Relaxed structures from a DFT study of a Si vacancy near the interface of Si3N4 on Si(001)

They can include metastable forms and reference structures, such as a clean host or a free molecule. Learned potentials proposed many of the starting structures, and made any amorphous part.

A periodic cell (H18N72Si162, charge -4), relaxed in r2SCAN:
252
Lattice="11.5491 0 0 0 11.5491 0 0.5542 0.4135 28.1478" pbc="T T T"
N 6.867 3.59 0.016
Si 6.612 8.969 0.125
N 6.579 10.653 0.122
N 11.458 4.857 0.264
N 4.163 0.167 0.562
N 4.133 4.443 0.712
Si 9.742 0.437 0.796
H 0.432 5.506 0.848
Si 9.9 4.548 1.05
Si 9.744 8.418 0.985
Si 2.522 11.489 1.199
Si 5.723 3.975 1.273
Si 2.9 7.613 1.311
Si 5.658 11.461 1.412
Si 5.274 7.849 1.584
Si 1.93 2.156 1.837
Si 2.764 5.213 1.906
Si 9.838 2.373 2.224
Si 9.897 6.407 2.43
Si 5.918 2.005 2.534
Si 2.189 9.581 2.536
Si 9.655 10.191 2.462
Si 6.069 5.903 2.614
Si 5.748 9.726 2.927
Si 0.22 2.271 3.56
Si 0.456 6.159 3.578
Si 3.845 2.086 3.658
Si 7.943 2.2 3.712
Si 0.131 9.892 3.742
Si 4.056 5.816 3.827
Si 8.019 6.127 3.831
Si 7.849 9.89 3.948
Si 3.836 9.781 4.178
Si 0.199 0.331 5.031
Si 0.213 4.207 4.965
Si 7.949 4.117 5.113
Si 0.143 7.924 5.107
Si 7.874 0.326 5.196
Si 4.032 3.928 5.173
Si 3.912 0.295 5.252
Si 3.938 7.738 5.263
Si 7.882 7.955 5.277
Si 9.888 4.094 6.45
Si 5.916 0.271 6.545
Si 9.84 0.264 6.501
Si 5.987 4.049 6.487
Si 2.061 4.073 6.467
Si 2.002 0.268 6.583
Si 2.007 7.889 6.57
Si 5.907 7.879 6.562
Si 9.835 7.934 6.568
Si 2.041 2.202 7.91
Si 5.965 2.179 7.919
Si 9.833 2.198 7.863
Si 2.052 5.96 7.904
Si 5.941 5.953 7.904
Si 9.818 5.981 7.892
Si 2.062 9.834 7.898
Si 5.921 9.841 7.881
Si 9.813 9.867 7.902
Si 4 2.187 9.248
Si 7.911 2.178 9.252
Si 11.703 2.185 9.307
Si 3.996 5.982 9.254
Si 7.876 5.97 9.257
Si 11.714 5.967 9.301
Si 3.997 9.824 9.259
Si 7.853 9.816 9.254
Si 11.716 9.813 9.303
Si 4.011 0.225 10.571
Si 7.882 0.224 10.568
Si 11.724 0.22 10.612
Si 3.995 4.092 10.655
Si 7.872 4.088 10.674
Si 11.719 4.092 10.711
Si 3.999 7.885 10.656
Si 7.852 7.87 10.663
Si 11.719 7.872 10.694
Si 5.947 0.252 11.901
Si 9.79 11.703 11.94
Si 2.107 0.236 11.954
Si 5.917 4.102 12.017
Si 9.777 7.814 12.045
Si 2.106 4.105 12.074
Si 9.791 4.094 12.052
Si 2.098 7.865 12.079
Si 5.91 7.855 12.056
Si 5.876 2.149 13.308
Si 9.797 2.087 13.256
Si 9.79 9.777 13.323
Si 2.08 9.873 13.32
Si 5.975 9.885 13.253
Si 2.143 2.134 13.353
Si 5.875 5.934 13.53
Si 9.798 5.949 13.545
Si 2.125 5.97 13.567
Si 7.849 2.04 14.539
Si 11.718 2.04 14.597
Si 4.054 10.026 14.577
Si 7.859 9.752 14.663
Si 11.709 9.79 14.702
Si 4.021 2.205 14.803
Si 7.809 5.858 14.901
Si 11.748 5.939 14.972
Si 4.008 5.941 15.099
Si 7.843 11.726 15.926
Si 4.126 8.216 15.977
Si 11.643 11.729 16.02
Si 4.005 0.288 16.133
Si 7.856 3.767 16.094
Si 11.722 3.807 16.107
Si 7.767 7.877 16.138
Si 11.848 7.984 16.239
Si 4.002 3.814 16.58
H 9.597 9.793 17.192
Si 9.679 0.685 17.286
Si 9.799 3.151 17.284
Si 9.741 8.298 17.299
Si 2.364 8.678 17.402
Si 6.021 11.697 17.394
Si 1.992 11.777 17.408
Si 5.905 8.521 17.475
Si 6.157 3.216 17.648
Si 1.813 3.301 17.734
N 6.06 10.127 18.2
N 2.118 10.239 18.29
N 6.277 1.536 18.481
N 1.628 1.627 18.505
N 2.781 7.436 18.579
H 6.382 6.662 18.827
N 5.66 7.377 18.778
N 9.812 3.97 18.899
H 11.592 7.175 18.92
H 6.804 10.091 18.907
N 6.647 4.317 18.979
N 1.34 4.5 18.972
Si 4.184 6.822 19.443
Si 9.935 11.139 19.394
N 4.022 5.087 19.477
N 11.14 9.872 19.46
Si 1.363 7.323 19.56
Si 9.832 8.69 19.609
Si 8.228 4.038 19.689
Si 11.337 4.217 19.787
Si 1.253 10.132 19.814
Si 0.791 1.35 20.067
N 8.757 10.053 20.121
N 10.676 0.846 20.241
Si 6.411 1.67 20.232
Si 5.376 4.29 20.225
Si 2.472 4.869 20.294
H 10.056 1.629 20.415
N 7.828 2.591 20.637
N 1.633 8.717 20.589
N 5.105 2.693 20.733
N 0.518 2.901 20.699
N 1.743 6.312 20.835
N 1.597 11.519 20.831
H 4.013 10.25 20.87
N 9.307 7.733 20.985
H 6.146 8.675 21.011
N 8.394 5.018 21.105
N 4.156 7.142 21.23
N 10.957 5.042 21.297
N 5.99 0.55 21.528
Si 2.576 7.693 21.561
Si 8.363 9.192 21.596
N 5.769 5.079 21.719
H 6.499 5.778 21.674
Si 9.595 6.124 21.695
N 6.633 9.207 21.731
N 3.074 4.35 21.856
N 3.996 10.37 21.885
Si 8.313 3.556 22.014
Si 11.266 3.468 22.087
Si 4.892 1.786 22.194
Si 2.66 11.443 22.249
Si 4.264 5.667 22.279
Si 5.708 10.554 22.303
N 3.177 1.548 22.402
N 9.8 2.746 22.395
H 11.627 8.686 22.514
H 11.007 11.576 22.773
Si 2.507 3.08 22.893
N 11.322 7.904 23.082
N 2.411 7.992 23.156
N 8.979 9.504 23.222
N 0.825 3.036 23.278
N 9.267 6.396 23.417
N 8.011 3.775 23.725
N 5.456 2.038 23.846
Si 9.819 8.046 23.841
N 2.088 10.77 23.798
N 10.885 11.5 23.782
N 8.234 0.925 23.857
Si 9.128 2.389 23.924
N 4.184 5.869 23.989
Si 1.108 7.365 23.996
N 6.061 10.807 24.002
Si 9.229 11.049 24.171
N 1.329 5.73 24.263
H 4.449 7.87 24.265
Si 2.678 9.193 24.333
N 3.085 3.475 24.434
Si 6.598 0.866 24.453
Si 8.397 5.296 24.498
N 4.327 8.799 24.657
H 0.592 5.275 24.803
Si 0.779 11.472 24.761
Si 12.014 2.697 24.913
Si 2.806 5.12 24.892
N 7.026 6.23 24.902
N 10.297 2.509 25.091
Si 4.479 2.768 25.143
Si 5.474 5.584 25.086
Si 5.59 9.727 25.287
N 1.418 8.4 25.355
N 1.313 1.39 25.512
N 10.088 8.346 25.556
N 8.799 10.795 25.829
N 5.223 4.108 25.917
N 9.178 4.892 26.003
N 12.01 3.94 26.094
N 11.814 10.66 26.12
N 6.594 0.989 26.188
N 6.995 8.814 26.234
N 3.929 1.647 26.311
Si 10.322 3.686 26.311
Si 11.653 8.983 26.276
Si 6.75 7.072 26.435
Si 8.805 9.187 26.35
N 5.158 6.546 26.539
N 4.776 10.53 26.512
N 2.817 5.167 26.643
Si 2.313 1.54 26.948
Si 5.061 0.576 27.011
H 4.11 9.975 27.036
Si 8.028 11.913 27.02
Si 4.456 5.115 27.218
Si 1.496 4.334 27.421
N 7.805 6.591 27.647
H 10.124 3.235 27.678
Si 8.627 5.109 27.677
N 9.105 1.28 27.84
Si 12.015 10.991 27.812
N 2.108 11.633 27.886
H 3.162 8.359 28.026
N 11.617 9.193 28.024
N 2.033 2.841 28.128
H 7.711 3.025 28.144
H 8.343 7.326 28.093
N 8.868 9 28.058

A periodic cell (H18N72Si162, charge -4), relaxed in r2SCAN:
252
Lattice="11.5491 0 0 0 11.5491 0 0.5542 0.4135 28.1478" pbc="T T T"
N 1.474 2.422 -0.002
H 7.368 2.552 0.052
N 7.017 3.513 0.055
Si 6.572 8.944 0.082
N 6.583 10.632 0.117
N 11.506 4.869 0.248
N 4.181 0.15 0.56
N 4.187 4.043 0.576
Si 9.756 0.438 0.796
H 0.518 5.48 0.84
Si 9.949 4.562 1.023
Si 9.723 8.431 0.983
Si 5.723 3.831 1.182
Si 2.544 11.501 1.193
Si 2.831 7.785 1.391
Si 5.67 11.43 1.415
Si 5.224 7.838 1.575
Si 1.961 2.12 1.805
Si 9.851 2.392 2.21
Si 2.219 5.738 2.416
Si 9.827 6.417 2.405
Si 5.963 1.96 2.542
Si 5.947 5.829 2.536
Si 9.648 10.205 2.465
Si 2.191 9.704 2.606
Si 5.742 9.702 2.928
Si 0.238 2.301 3.529
Si 3.869 2.144 3.619
Si 7.968 2.203 3.72
Si 0.278 6.224 3.721
Si 7.912 6.133 3.79
Si 0.117 9.959 3.76
Si 4.012 5.93 3.912
Si 7.842 9.906 3.949
Si 3.864 9.841 4.22
Si 0.2 0.387 5.049
Si 0.203 4.197 5.001
Si 7.929 4.138 5.098
Si 7.883 0.342 5.206
Si 3.921 0.371 5.248
Si 4.018 3.978 5.162
Si 0.15 8.039 5.183
Si 3.982 7.819 5.346
Si 7.876 7.964 5.262
Si 9.84 0.294 6.516
Si 2.066 4.097 6.485
Si 5.978 4.083 6.482
Si 9.858 4.121 6.455
Si 2.014 0.305 6.587
Si 5.922 0.322 6.552
Si 2.031 7.934 6.614
Si 5.945 7.941 6.613
Si 9.812 7.964 6.585
Si 2.042 2.229 7.927
Si 5.967 2.223 7.927
Si 9.825 2.228 7.874
Si 2.054 5.986 7.918
Si 5.947 5.984 7.909
Si 9.819 6.007 7.9
Si 2.068 9.882 7.923
Si 5.938 9.901 7.908
Si 9.809 9.9 7.917
Si 4.003 2.214 9.258
Si 7.908 2.215 9.266
Si 11.7 2.211 9.316
Si 4.003 6.007 9.262
Si 7.877 5.996 9.266
Si 11.714 5.99 9.309
Si 11.715 9.841 9.314
Si 4.007 9.857 9.275
Si 7.86 9.861 9.28
Si 11.723 0.247 10.622
Si 4.018 0.254 10.584
Si 7.89 0.264 10.588
Si 4 4.117 10.665
Si 7.878 4.118 10.688
Si 11.722 4.115 10.721
Si 4.005 7.91 10.664
Si 7.855 7.9 10.67
Si 11.723 7.896 10.699
Si 5.952 0.275 11.914
Si 9.796 0.179 11.955
Si 2.11 0.256 11.96
Si 5.921 4.122 12.027
Si 9.781 7.833 12.05
Si 2.11 4.124 12.08
Si 9.797 4.114 12.064
Si 2.102 7.882 12.083
Si 5.915 7.873 12.063
Si 9.805 2.108 13.268
Si 5.883 2.169 13.318
Si 9.796 9.793 13.327
Si 2.085 9.89 13.321
Si 5.982 9.902 13.258
Si 2.148 2.152 13.359
Si 5.881 5.951 13.537
Si 2.132 5.987 13.571
Si 9.806 5.968 13.553
Si 7.857 2.052 14.545
Si 11.727 2.051 14.604
Si 4.059 10.036 14.579
Si 7.866 9.76 14.665
Si 11.716 9.799 14.703
Si 4.026 2.215 14.808
Si 7.815 5.868 14.905
Si 11.755 5.949 14.976
Si 4.013 5.949 15.105
Si 7.853 11.732 15.925
Si 4.133 8.224 15.977
Si 11.65 11.736 16.022
Si 4.012 0.295 16.133
Si 7.865 3.777 16.097
Si 11.73 3.816 16.112
Si 7.774 7.885 16.139
Si 11.855 7.992 16.238
Si 4.01 3.821 16.584
H 9.605 9.798 17.193
Si 9.686 0.688 17.289
Si 9.807 3.155 17.284
Si 9.749 8.303 17.297
Si 2.371 8.677 17.401
Si 6.03 11.698 17.389
Si 2 11.776 17.409
Si 5.912 8.523 17.476
Si 6.166 3.218 17.647
Si 1.82 3.298 17.735
N 6.068 10.13 18.198
N 2.126 10.237 18.288
N 6.289 1.536 18.472
N 1.636 1.624 18.505
N 2.788 7.431 18.574
H 6.391 6.666 18.83
N 5.666 7.378 18.777
N 9.818 3.969 18.9
H 11.6 7.17 18.912
H 6.811 10.095 18.907
N 6.654 4.314 18.979
N 1.345 4.495 18.97
Si 4.191 6.818 19.441
Si 9.941 11.132 19.394
N 4.029 5.083 19.471
N 11.147 9.865 19.453
Si 1.369 7.318 19.556
Si 9.839 8.683 19.606
Si 8.234 4.032 19.689
Si 11.343 4.211 19.788
Si 1.258 10.125 19.81
Si 0.797 1.343 20.067
N 8.765 10.045 20.121
N 10.683 0.838 20.239
Si 6.421 1.66 20.224
Si 5.38 4.281 20.223
Si 2.479 4.867 20.288
H 10.063 1.62 20.419
N 7.835 2.583 20.633
N 1.639 8.711 20.585
N 5.114 2.68 20.725
N 0.523 2.893 20.696
N 1.747 6.307 20.831
N 1.6 11.508 20.829
H 4.017 10.235 20.868
N 9.317 7.723 20.979
H 6.161 8.659 20.996
N 8.4 5.009 21.105
N 4.159 7.136 21.225
N 10.963 5.032 21.297
N 5.995 0.526 21.506
Si 2.58 7.687 21.559
Si 8.372 9.179 21.594
N 5.773 5.069 21.716
H 6.507 5.764 21.673
Si 9.602 6.115 21.692
N 6.642 9.186 21.723
N 3.079 4.341 21.843
N 4.001 10.353 21.883
Si 8.319 3.546 22.013
Si 11.27 3.456 22.085
Si 4.896 1.759 22.175
Si 2.664 11.429 22.245
Si 4.27 5.66 22.276
Si 5.716 10.533 22.293
N 3.179 1.533 22.38
N 9.805 2.732 22.391
H 11.635 8.678 22.525
H 11.017 11.562 22.779
Si 2.513 3.066 22.872
N 11.327 7.891 23.085
N 2.411 7.986 23.154
N 8.987 9.49 23.221
N 0.832 3.017 23.271
N 9.272 6.387 23.41
N 8.019 3.764 23.723
N 5.459 1.989 23.822
Si 9.824 8.031 23.84
N 2.098 10.761 23.799
N 10.895 11.483 23.788
N 8.245 0.906 23.855
Si 9.134 2.376 23.921
N 4.188 5.872 23.981
Si 1.114 7.347 23.997
N 6.075 10.775 23.996
Si 9.238 11.031 24.173
N 1.342 5.714 24.261
H 4.437 7.843 24.293
Si 2.677 9.181 24.334
Si 6.608 0.838 24.445
N 3.099 3.454 24.406
Si 8.402 5.291 24.494
N 4.322 8.779 24.672
H 0.608 5.259 24.804
Si 0.79 11.462 24.765
Si 12.026 2.686 24.908
Si 2.825 5.098 24.879
N 7.036 6.233 24.896
N 10.308 2.497 25.084
Si 4.493 2.743 25.107
Si 5.485 5.567 25.072
Si 5.587 9.711 25.287
N 1.418 8.387 25.357
N 1.322 1.381 25.519
N 10.09 8.331 25.559
N 5.274 4.067 25.83
N 8.803 10.771 25.83
N 9.204 4.898 25.987
N 12.023 3.925 26.092
N 11.828 10.649 26.125
N 6.605 0.968 26.178
N 3.939 1.645 26.306
Si 10.335 3.681 26.297
N 6.986 8.79 26.259
Si 11.653 8.972 26.278
Si 6.749 7.031 26.449
Si 8.806 9.164 26.357
N 4.782 10.527 26.509
N 2.855 5.108 26.618
N 5.171 6.478 26.561
Si 5.072 0.576 27.006
Si 2.327 1.535 26.951
H 4.079 9.994 27.004
Si 8.033 11.894 27.018
Si 4.501 4.988 27.208
Si 1.526 4.326 27.404
H 10.123 3.226 27.661
Si 8.674 5.095 27.671
N 7.811 6.555 27.66
N 9.116 1.257 27.837
Si 12.026 10.985 27.814
N 2.122 11.624 27.891
N 11.601 9.191 28.027
H 8.334 7.295 28.113
H 3.029 8.386 28.098
N 8.846 8.978 28.066

A periodic cell (H18N72Si162, charge -3, net moment 1 μB), relaxed in r2SCAN:
252
Lattice="11.5491 0 0 0 11.5491 0 0.5542 0.4135 28.1478" pbc="T T T"
N 6.871 3.59 0.018
Si 6.609 8.966 0.11
N 6.58 10.651 0.122
N 11.462 4.856 0.271
N 4.164 0.165 0.567
N 4.136 4.44 0.716
Si 9.743 0.438 0.795
H 0.437 5.504 0.855
Si 9.902 4.55 1.05
Si 9.743 8.42 0.984
Si 2.524 11.48 1.198
Si 5.73 3.975 1.274
Si 2.903 7.608 1.313
Si 5.661 11.457 1.412
Si 5.277 7.852 1.583
Si 1.922 2.144 1.833
Si 2.777 5.208 1.9
Si 9.837 2.375 2.223
Si 9.898 6.408 2.431
Si 5.923 2.002 2.532
Si 2.188 9.574 2.539
Si 9.655 10.193 2.463
Si 6.07 5.905 2.614
Si 5.748 9.725 2.931
Si 0.218 2.273 3.558
Si 0.456 6.16 3.58
Si 3.848 2.091 3.653
Si 7.946 2.197 3.715
Si 0.129 9.891 3.742
Si 4.057 5.817 3.827
Si 8.02 6.126 3.831
Si 7.85 9.889 3.95
Si 3.836 9.78 4.18
Si 0.2 0.33 5.032
Si 0.214 4.208 4.965
Si 7.949 4.117 5.112
Si 0.141 7.925 5.106
Si 3.907 0.297 5.246
Si 7.875 0.325 5.197
Si 4.032 3.93 5.173
Si 3.938 7.737 5.264
Si 7.883 7.954 5.276
Si 9.887 4.092 6.448
Si 5.914 0.274 6.541
Si 9.841 0.261 6.503
Si 5.989 4.048 6.487
Si 2.061 4.073 6.466
Si 2.002 0.27 6.583
Si 2.006 7.889 6.567
Si 5.909 7.878 6.561
Si 9.835 7.934 6.567
Si 2.038 2.203 7.912
Si 5.963 2.18 7.92
Si 9.831 2.199 7.864
Si 2.052 5.961 7.9
Si 5.943 5.953 7.902
Si 9.819 5.98 7.891
Si 2.062 9.833 7.898
Si 5.92 9.841 7.878
Si 9.814 9.864 7.905
Si 3.998 2.188 9.247
Si 3.995 5.983 9.249
Si 7.908 2.177 9.254
Si 11.7 2.186 9.307
Si 7.876 5.969 9.255
Si 11.714 5.965 9.298
Si 3.998 9.825 9.257
Si 7.853 9.819 9.254
Si 11.719 9.81 9.304
Si 4.009 0.225 10.568
Si 7.88 0.225 10.57
Si 11.722 0.22 10.608
Si 3.993 4.095 10.651
Si 7.871 4.089 10.671
Si 11.717 4.092 10.71
Si 4 7.884 10.653
Si 7.852 7.87 10.66
Si 11.72 7.867 10.694
Si 2.105 0.236 11.949
Si 5.943 0.253 11.901
Si 9.791 11.702 11.94
Si 5.912 4.103 12.014
Si 9.777 7.816 12.047
Si 2.106 4.104 12.073
Si 9.789 4.092 12.053
Si 2.103 7.863 12.081
Si 5.91 7.857 12.054
Si 2.142 2.132 13.349
Si 9.797 2.085 13.254
Si 5.876 2.151 13.305
Si 9.788 9.778 13.325
Si 2.075 9.875 13.316
Si 5.971 9.888 13.253
Si 5.876 5.936 13.528
Si 9.793 5.947 13.548
Si 2.129 5.964 13.57
Si 7.848 2.04 14.533
Si 11.719 2.039 14.593
Si 4.047 10.027 14.572
Si 7.856 9.753 14.662
Si 11.705 9.789 14.699
Si 4.02 2.205 14.797
Si 7.806 5.859 14.901
Si 11.749 5.938 14.966
Si 4.014 5.941 15.097
Si 7.843 11.729 15.923
Si 4.12 8.22 15.975
Si 11.641 11.73 16.017
Si 4.005 0.287 16.129
Si 7.858 3.762 16.09
Si 11.717 3.806 16.103
Si 7.764 7.877 16.138
Si 11.842 7.983 16.236
Si 3.998 3.814 16.578
H 9.604 9.791 17.166
Si 9.68 0.681 17.286
Si 9.797 3.155 17.287
Si 9.739 8.299 17.3
Si 2.36 8.672 17.405
Si 6.022 11.701 17.393
Si 1.989 11.778 17.408
Si 5.901 8.523 17.474
Si 6.161 3.219 17.655
Si 1.809 3.304 17.738
N 6.064 10.13 18.191
N 2.115 10.238 18.281
N 6.274 1.542 18.476
N 1.626 1.63 18.499
N 2.776 7.429 18.573
H 6.384 6.675 18.838
N 5.651 7.376 18.769
N 9.812 3.973 18.898
H 11.59 7.175 18.916
H 6.803 10.094 18.904
N 6.648 4.321 18.977
N 1.338 4.501 18.969
Si 4.18 6.819 19.443
Si 9.934 11.14 19.4
N 4.02 5.085 19.474
N 11.139 9.873 19.452
Si 1.36 7.32 19.561
Si 9.83 8.693 19.611
Si 8.228 4.04 19.692
Si 11.336 4.218 19.79
Si 1.252 10.132 19.812
Si 0.792 1.352 20.069
N 8.756 10.056 20.122
N 10.677 0.851 20.236
Si 6.41 1.672 20.235
Si 5.374 4.292 20.228
Si 2.472 4.868 20.297
H 10.057 1.629 20.43
N 7.829 2.592 20.634
N 1.634 8.716 20.583
N 5.105 2.694 20.732
N 0.521 2.903 20.7
N 1.742 6.312 20.835
N 1.6 11.519 20.825
H 4.015 10.253 20.869
N 9.305 7.734 20.981
H 6.141 8.667 21.021
N 8.395 5.019 21.106
N 4.154 7.142 21.226
N 10.957 5.042 21.297
N 5.989 0.55 21.526
Si 2.576 7.694 21.561
Si 8.362 9.192 21.6
N 5.769 5.082 21.718
H 6.501 5.78 21.676
Si 9.596 6.126 21.696
N 6.633 9.207 21.732
N 3.075 4.351 21.857
N 3.996 10.369 21.884
Si 8.315 3.556 22.016
Si 11.267 3.468 22.09
Si 4.891 1.786 22.195
Si 2.661 11.443 22.25
Si 4.265 5.668 22.282
Si 5.707 10.554 22.304
N 3.176 1.548 22.4
N 9.801 2.745 22.393
H 11.629 8.693 22.523
H 11.009 11.576 22.775
Si 2.508 3.08 22.895
N 11.322 7.903 23.08
N 2.411 7.992 23.155
N 8.981 9.505 23.222
N 0.826 3.035 23.28
N 9.267 6.397 23.416
N 8.013 3.776 23.725
N 5.456 2.037 23.846
Si 9.821 8.046 23.842
N 2.088 10.77 23.797
N 10.886 11.502 23.784
N 8.234 0.925 23.858
Si 9.13 2.389 23.925
N 4.186 5.87 23.991
Si 1.109 7.363 23.996
N 6.062 10.807 24.003
Si 9.23 11.05 24.172
N 1.329 5.729 24.267
H 4.449 7.869 24.269
Si 2.677 9.193 24.333
N 3.087 3.474 24.436
Si 6.599 0.867 24.454
Si 8.398 5.298 24.499
N 4.327 8.799 24.658
H 0.593 5.276 24.809
Si 0.78 11.472 24.763
Si 12.015 2.697 24.917
Si 2.807 5.119 24.895
N 7.027 6.233 24.904
N 10.299 2.511 25.092
Si 4.48 2.768 25.145
Si 5.476 5.585 25.088
Si 5.588 9.73 25.288
N 1.419 8.399 25.355
N 1.315 1.39 25.516
N 10.09 8.346 25.557
N 8.801 10.796 25.83
N 5.226 4.108 25.919
N 9.18 4.895 26.003
N 12.012 3.937 26.101
N 11.816 10.659 26.121
N 6.595 0.989 26.189
N 6.995 8.816 26.245
N 3.931 1.649 26.316
Si 10.323 3.687 26.312
Si 11.655 8.981 26.277
Si 6.751 7.071 26.439
Si 8.81 9.188 26.351
N 5.159 6.545 26.543
N 4.775 10.531 26.515
N 2.82 5.162 26.648
Si 2.315 1.538 26.95
Si 5.062 0.576 27.013
H 4.101 9.979 27.03
Si 8.029 11.913 27.02
Si 4.459 5.112 27.219
Si 1.497 4.333 27.426
H 10.118 3.236 27.679
Si 8.629 5.11 27.676
N 7.804 6.59 27.654
N 9.104 1.281 27.843
Si 12.016 10.989 27.812
N 2.11 11.629 27.888
H 3.16 8.354 28.029
N 11.617 9.193 28.026
N 2.036 2.839 28.138
H 7.715 3.024 28.145
H 8.347 7.325 28.094
N 8.869 8.999 28.059
